Relaxed structures: Fm-3m Al(110) on Pnma LaFeO3(100)

4 cells of Al(110) on 1 of LaFeO3(100), with [1-10] along [001]; the film is strained by −1.6% and −1.7% in the plane and +1.9% along its normal. The learned potential PET-MAD placed the film on the substrate, for up to three pairs of terminations. DFT then relaxed up to 6 Å on each side of the interface, with the rest of the substrate held and the rest of the film rigid, and the same atoms of each slab alone.

The interface (36 Al, 14 Fe, 14 La and 42 O atoms), relaxed in r2SCAN+rVV10:
106
Lattice="5.5332 0 0 0 7.8196 0 0 0 44.8" pbc="T T F"
O 3.807 0.089 6.609
O 3.803 3.819 6.608
La 2.934 5.866 7.439
O 0.402 1.957 7.479
O 5.338 5.861 7.645
Fe 5.383 0.086 7.653
La 2.817 1.957 7.661
Fe 5.381 3.827 7.652
O 1.54 4.141 8.678
O 1.538 7.588 8.675
O 4.352 0.262 9.247
O 4.351 3.643 9.245
La 0.08 5.864 10.129
Fe 2.748 0.021 10.309
O 2.384 1.955 10.271
Fe 2.749 3.89 10.309
O 3.104 5.865 10.297
La 5.513 1.955 10.512
O 1.223 4.206 11.532
O 1.223 7.522 11.533
O 3.972 0.311 11.873
O 3.972 3.599 11.873
La 2.731 5.865 12.911
O 0.413 1.955 12.999
Fe 0 0 13.076
Fe 0 3.91 13.076
La 2.802 1.955 13.242
O 5.12 5.865 13.154
O 1.561 4.221 14.28
O 1.561 7.508 14.28
O 4.328 0.311 14.645
O 4.328 3.599 14.645
La 0.035 5.865 15.682
Fe 2.767 0 15.848
O 2.353 1.955 15.77
Fe 2.767 3.91 15.848
O 3.18 5.865 15.926
La 5.498 1.955 16.014
O 1.206 4.221 17.052
O 1.206 7.508 17.052
O 3.972 0.311 17.416
O 3.972 3.599 17.416
O 0.413 1.955 18.542
La 2.731 5.865 18.454
Fe 0 0 18.62
Fe 0 3.91 18.62
O 5.12 5.865 18.698
La 2.802 1.955 18.786
O 1.561 4.221 19.824
O 1.561 7.508 19.824
O 4.331 0.321 20.192
O 4.33 3.589 20.191
La 0.051 5.864 21.248
O 2.391 1.955 21.367
Fe 2.776 3.921 21.366
O 3.186 5.864 21.422
Fe 2.776 7.808 21.365
La 5.494 1.956 21.568
O 1.229 4.183 22.549
O 1.23 7.545 22.546
O 3.949 0.256 23.011
O 3.95 3.654 23.01
La 2.755 5.864 23.91
O 0.25 1.952 24.022
La 2.652 1.956 24.128
O 5.152 5.867 24.076
Fe 5.513 3.955 24.185
Fe 5.52 7.774 24.173
O 1.768 4.041 25.169
O 1.765 7.688 25.168
Al 4.538 0 26.917
Al 4.539 3.906 26.91
Al 1.75 3.958 26.917
Al 1.75 7.769 26.916
Al 0.4 1.954 28.228
Al 3.129 1.954 28.184
Al 3.151 5.862 28.244
Al 0.381 5.862 28.274
Al 1.764 0.008 29.73
Al 4.52 0.014 29.703
Al 1.765 3.898 29.731
Al 4.521 3.892 29.704
Al 0.36 1.953 31.12
Al 3.147 1.953 31.123
Al 0.364 5.863 31.116
Al 3.146 5.863 31.118
Al 1.742 3.908 32.59
Al 4.508 3.908 32.59
Al 1.742 7.818 32.59
Al 4.508 7.818 32.59
Al 0.36 1.952 34.046
Al 3.126 1.952 34.046
Al 0.36 5.862 34.046
Al 3.126 5.862 34.046
Al 1.744 3.908 35.446
Al 4.51 3.908 35.446
Al 1.744 7.818 35.446
Al 4.51 7.818 35.446
Al 0.361 1.953 36.919
Al 3.127 1.953 36.919
Al 0.361 5.862 36.919
Al 3.127 5.862 36.919
Al 1.744 3.909 38.283
Al 4.511 3.909 38.283
Al 1.744 7.819 38.283
Al 4.511 7.819 38.283

The slab of Pnma LaFeO3(100) alone (14 Fe, 14 La and 42 O atoms), relaxed in r2SCAN+rVV10:
70
Lattice="5.5332 0 0 0 7.8196 0 0 0 32" pbc="T T F"
O 3.807 0.089 6.76
O 3.803 3.819 6.759
O 0.402 1.957 7.63
La 2.934 5.866 7.59
Fe 5.383 0.086 7.804
La 2.817 1.957 7.812
Fe 5.381 3.827 7.803
O 5.338 5.861 7.796
O 1.54 4.141 8.83
O 1.538 7.588 8.826
O 4.352 0.262 9.398
O 4.351 3.643 9.397
La 0.08 5.864 10.28
O 2.384 1.955 10.422
O 3.104 5.865 10.448
Fe 2.748 0.021 10.46
Fe 2.749 3.89 10.46
La 5.513 1.955 10.664
O 1.223 4.206 11.683
O 1.223 7.522 11.684
O 3.972 0.311 12.024
O 3.972 3.599 12.024
O 0.413 1.955 13.15
La 2.731 5.865 13.062
Fe 0 0 13.227
Fe 0 3.91 13.227
O 5.12 5.865 13.305
La 2.802 1.955 13.393
O 1.561 4.221 14.431
O 1.561 7.508 14.431
O 4.328 0.311 14.796
O 4.328 3.599 14.796
La 0.035 5.865 15.834
O 2.353 1.955 15.922
Fe 2.767 0 15.999
Fe 2.767 3.91 15.999
O 3.18 5.865 16.077
La 5.498 1.955 16.165
O 1.206 4.221 17.203
O 1.206 7.508 17.203
O 3.972 0.311 17.568
O 3.972 3.599 17.568
La 2.731 5.865 18.605
O 0.413 1.955 18.693
Fe 0 0 18.771
Fe 0 3.91 18.771
O 5.12 5.865 18.849
La 2.802 1.955 18.937
O 1.561 4.221 19.975
O 1.561 7.508 19.975
O 4.313 0.312 20.342
O 4.313 3.598 20.342
La 0.012 5.865 21.335
O 2.378 1.955 21.548
Fe 2.78 3.921 21.561
O 3.156 5.865 21.606
Fe 2.781 7.81 21.561
La 5.452 1.955 21.747
O 1.149 4.188 22.642
O 1.15 7.542 22.642
O 3.96 0.241 23.192
O 3.96 3.67 23.192
O 0.192 1.956 24.235
La 2.754 5.865 24.195
Fe 0.153 3.994 24.263
Fe 0.153 7.737 24.263
La 2.632 1.956 24.43
O 5.149 5.866 24.434
O 1.772 4.002 25.251
O 1.772 7.729 25.251

The strained slab of Fm-3m Al(110) alone (36 Al atoms), relaxed in r2SCAN+rVV10:
36
Lattice="5.5332 0 0 0 7.8196 0 0 0 25.6" pbc="T T F"
Al 1.763 0 7.162
Al 4.529 0 7.162
Al 1.763 3.91 7.162
Al 4.529 3.91 7.162
Al 0.379 1.955 8.47
Al 3.146 1.955 8.47
Al 0.379 5.865 8.47
Al 3.146 5.865 8.47
Al 1.762 0 9.932
Al 4.529 0 9.932
Al 1.762 3.91 9.932
Al 4.529 3.91 9.932
Al 0.379 1.955 11.339
Al 3.145 1.955 11.339
Al 0.379 5.865 11.339
Al 3.145 5.865 11.339
Al 1.761 0 12.795
Al 4.528 0 12.795
Al 1.761 3.91 12.795
Al 4.528 3.91 12.795
Al 0.379 1.954 14.252
Al 3.146 1.954 14.252
Al 0.379 5.863 14.252
Al 3.146 5.863 14.252
Al 1.763 0 15.651
Al 4.53 0 15.651
Al 1.763 3.91 15.651
Al 4.53 3.91 15.651
Al 0.38 1.954 17.124
Al 3.147 1.954 17.124
Al 0.38 5.864 17.124
Al 3.147 5.864 17.124
Al 1.764 0.001 18.489
Al 4.53 0.001 18.489
Al 1.764 3.911 18.489
Al 4.53 3.911 18.489

The interface (36 Al, 14 Fe, 14 La and 42 O atoms), relaxed in r2SCAN+rVV10:
106
Lattice="5.5332 0 0 0 7.8196 0 0 0 44.8" pbc="T T F"
O 2.05 3.878 6.607
O 3.826 0.021 6.664
O 0.181 1.993 7.599
Fe 0.411 3.865 7.555
O 5.289 5.624 7.554
La 2.92 5.769 7.634
Fe 5.365 0.057 7.676
La 2.816 1.887 7.717
O 1.488 7.561 8.551
O 4.061 3.632 9.066
O 1.283 4.092 9.196
O 4.355 0.176 9.31
La 0.024 5.834 10.248
O 2.352 1.876 10.324
Fe 2.776 0.005 10.446
Fe 2.728 3.854 10.42
O 3.069 5.876 10.379
La 5.479 2.037 10.467
O 1.2 7.496 11.572
O 1.254 4.212 11.715
O 3.972 0.311 11.945
O 3.972 3.599 11.945
La 2.731 5.865 12.983
Fe 0 0 13.149
O 0.413 1.955 13.071
Fe 0 3.91 13.149
O 5.12 5.865 13.227
La 2.802 1.955 13.315
O 1.561 4.221 14.352
O 1.561 7.508 14.352
O 4.328 0.311 14.717
O 4.328 3.599 14.717
O 2.353 1.955 15.843
La 0.035 5.865 15.755
Fe 2.767 0 15.921
Fe 2.767 3.91 15.921
O 3.18 5.865 15.998
La 5.498 1.955 16.086
O 1.206 4.221 17.124
O 1.206 7.508 17.124
O 3.972 0.311 17.489
O 3.972 3.599 17.489
La 2.731 5.865 18.527
O 0.413 1.955 18.615
Fe 0 0 18.692
Fe 0 3.91 18.692
O 5.12 5.865 18.77
La 2.802 1.955 18.858
O 1.561 4.221 19.896
O 1.561 7.508 19.896
O 4.329 3.575 20.228
O 4.328 0.319 20.25
La 0.059 5.864 21.339
O 2.372 1.964 21.427
Fe 2.798 3.928 21.417
Fe 2.761 7.81 21.418
O 3.195 5.875 21.476
La 5.486 1.913 21.628
O 1.19 7.571 22.597
O 1.381 4.231 22.785
O 4.032 3.62 22.927
O 3.945 0.258 23.035
La 2.772 5.924 23.954
La 2.685 1.938 24.1
O 0.296 2.041 24.145
Fe 5.481 3.949 24.179
O 5.156 5.834 24.186
Fe 5.514 7.787 24.35
O 1.824 7.728 25.199
O 2.938 3.985 25.689
Al 4.438 3.989 26.785
Al 1.651 0.019 26.931
Al 4.451 0.078 26.891
Al 1.594 3.994 26.918
Al 0.294 2.005 28.221
Al 3.051 1.966 28.261
Al 0.28 5.937 28.252
Al 3.065 5.973 28.297
Al 4.442 3.961 29.648
Al 4.455 0.072 29.715
Al 1.674 3.968 29.68
Al 1.672 0.068 29.752
Al 0.289 2.034 31.125
Al 3.069 2.039 31.112
Al 0.291 5.909 31.125
Al 3.07 5.906 31.111
Al 1.679 0.062 32.593
Al 4.445 0.062 32.593
Al 1.679 3.972 32.593
Al 4.445 3.972 32.593
Al 0.297 2.015 34.049
Al 3.063 2.015 34.049
Al 0.297 5.925 34.049
Al 3.063 5.925 34.049
Al 1.68 0.062 35.449
Al 4.447 0.062 35.449
Al 1.68 3.972 35.449
Al 4.447 3.972 35.449
Al 0.297 2.016 36.922
Al 3.064 2.016 36.922
Al 0.297 5.926 36.922
Al 3.064 5.926 36.922
Al 1.681 0.063 38.286
Al 4.447 0.063 38.286
Al 1.681 3.973 38.286
Al 4.447 3.973 38.286

The slab of Pnma LaFeO3(100) alone (14 Fe, 14 La and 42 O atoms), relaxed in r2SCAN+rVV10:
70
Lattice="5.5332 0 0 0 7.8196 0 0 0 32" pbc="T T F"
O 3.826 0.021 6.743
O 2.05 3.878 6.686
Fe 0.411 3.865 7.634
O 5.289 5.624 7.633
O 0.181 1.993 7.679
La 2.92 5.769 7.713
Fe 5.365 0.057 7.755
La 2.816 1.887 7.797
O 1.488 7.561 8.63
O 4.061 3.632 9.145
O 1.283 4.092 9.275
O 4.355 0.176 9.39
La 0.024 5.834 10.328
O 2.352 1.876 10.403
Fe 2.776 0.005 10.525
La 5.479 2.037 10.547
Fe 2.728 3.854 10.499
O 3.069 5.876 10.458
O 1.2 7.496 11.651
O 1.254 4.212 11.795
O 3.972 0.311 12.024
O 3.972 3.599 12.024
La 2.731 5.865 13.062
Fe 0 0 13.228
O 0.413 1.955 13.15
Fe 0 3.91 13.228
O 5.12 5.865 13.306
La 2.802 1.955 13.394
O 1.561 4.221 14.431
O 1.561 7.508 14.431
O 4.328 0.311 14.796
O 4.328 3.599 14.796
La 0.035 5.865 15.834
O 2.353 1.955 15.922
Fe 2.767 0 16
Fe 2.767 3.91 16
O 3.18 5.865 16.078
La 5.498 1.955 16.166
O 1.206 4.221 17.203
O 1.206 7.508 17.203
O 3.972 0.311 17.568
O 3.972 3.599 17.568
La 2.731 5.865 18.606
O 0.413 1.955 18.694
Fe 0 0 18.772
Fe 0 3.91 18.772
O 5.12 5.865 18.849
La 2.802 1.955 18.938
O 1.561 4.221 19.975
O 1.561 7.508 19.975
O 4.282 3.586 20.238
O 4.33 0.309 20.358
O 2.395 1.973 21.524
Fe 2.782 3.95 21.521
La 0.04 5.807 21.453
Fe 2.781 7.818 21.535
O 3.167 5.899 21.619
La 5.498 1.948 21.674
O 1.146 7.62 22.622
O 4.23 3.696 22.771
O 1.426 4.18 22.998
O 3.968 0.282 23.238
La 2.777 5.941 24.228
La 2.664 2.043 24.294
O 0.223 2.058 24.322
Fe 5.236 3.952 24.34
O 5.296 5.913 24.325
Fe 0.189 7.814 24.28
O 1.805 7.789 25.247
O 3.591 3.923 25.307
